Relaxed structures: P4/nmm LaOBr(001) on P4mm BaTiO3(100)

1 cell of LaOBr(001) on 1 of BaTiO3(100), with [010] along [010]; the film is strained by −2.5% and −4.0% in the plane and +5.5% along its normal. The learned potential PET-MAD placed the film on the substrate, for up to three pairs of terminations. DFT then relaxed up to 6 Å on each side of the interface, with the rest of the substrate held and the rest of the film rigid, and the same atoms of each slab alone.

The interface (5 Ba, 6 Br, 6 La, 21 O and 5 Ti atoms), relaxed in r2SCAN+rVV10:
43
Lattice="3.9762 0 0 0 4.0379 0 0 0 56" pbc="T T F"
O 1.981 1.968 7.107
Ba 0.01 0.02 7.152
O 3.968 1.98 9.018
Ti 2.004 2.074 9
O 1.986 3.969 9.01
O 1.986 1.972 11.047
Ba 0.004 0.014 11.057
O 0 1.974 13.018
Ti 1.988 2.087 13.018
O 1.988 3.953 13.018
Ba 0 0.013 15.006
O 1.988 1.974 15.006
O 0 1.974 16.994
Ti 1.988 2.087 16.994
O 1.988 3.953 16.994
Ba 0 0.013 18.982
O 1.988 1.974 18.982
O 0.042 1.972 20.964
Ti 1.927 2.1 20.951
O 2.002 3.942 20.963
Ba 3.957 0.011 23.024
O 2.015 1.965 22.951
Ti 1.908 2.104 24.836
O 0.087 1.942 24.942
O 2.025 3.897 24.935
Br 2.151 1.812 27.677
La 0.169 3.828 29.232
O 0.167 1.812 30.48
O 2.155 3.83 30.492
La 2.156 1.811 31.739
Br 0.168 3.83 33.309
Br 2.156 1.812 35.498
La 0.168 3.831 37.058
O 0.168 1.811 38.306
O 2.156 3.832 38.312
La 2.156 1.812 39.561
Br 0.168 3.83 41.119
Br 2.156 1.812 43.308
La 0.168 3.832 44.867
O 0.172 1.814 46.12
O 2.161 3.833 46.128
La 2.156 1.813 47.379
Br 0.167 3.833 49.02

The strained slab of P4/nmm LaOBr(001) alone (6 Br, 6 La and 6 O atoms), relaxed in r2SCAN+rVV10:
18
Lattice="3.9762 0 0 0 4.0379 0 0 0 34.56" pbc="T T F"
Br 2.173 1.827 6.563
La 0.186 3.845 8.205
O 0.187 1.827 9.453
O 2.175 3.846 9.462
La 2.174 1.827 10.713
Br 0.186 3.845 12.282
Br 2.174 1.826 14.471
La 0.185 3.845 16.03
O 0.185 1.826 17.279
O 2.174 3.846 17.284
La 2.173 1.826 18.533
Br 0.186 3.845 20.092
Br 2.174 1.826 22.281
La 0.186 3.847 23.839
O 0.19 1.828 25.093
O 2.178 3.847 25.101
La 2.174 1.827 26.351
Br 0.185 3.848 27.992

The interface (5 Ba, 6 Br, 6 La, 21 O and 5 Ti atoms), relaxed in r2SCAN+rVV10:
43
Lattice="3.9762 0 0 0 4.0379 0 0 0 56" pbc="T T F"
O 0.096 1.929 6.785
O 2.035 3.887 6.807
Ti 1.912 2.096 6.917
Ba 3.957 0.009 8.718
O 2.011 1.966 8.797
O 0.048 1.962 10.785
Ti 1.919 2.101 10.803
O 2.007 3.935 10.787
Ba 0 0.013 12.771
O 1.988 1.974 12.771
O 0 1.974 14.759
Ti 1.988 2.087 14.759
O 1.988 3.953 14.759
Ba 0 0.013 16.747
O 1.988 1.974 16.747
O 0 1.974 18.735
Ti 1.988 2.087 18.735
O 1.988 3.953 18.735
Ba 0.002 0.01 20.699
O 1.986 1.974 20.709
O 3.969 1.986 22.735
O 1.986 3.974 22.738
Ti 2.001 2.068 22.757
Ba 0.007 0.013 24.606
O 1.983 1.974 24.65
Br 1.981 4.005 27.818
La 3.968 1.986 29.46
O 1.98 1.986 30.716
O 3.968 4.005 30.7
La 1.98 4.005 31.967
Br 3.968 1.986 33.532
Br 1.98 4.005 35.721
La 3.968 1.986 37.281
O 1.98 1.987 38.535
O 3.968 4.004 38.529
La 1.98 4.005 39.783
Br 3.968 1.986 41.342
Br 1.98 4.005 43.531
La 3.968 1.987 45.089
O 3.972 4.007 46.343
O 1.985 1.988 46.351
La 1.98 4.006 47.601
Br 3.968 1.989 49.242
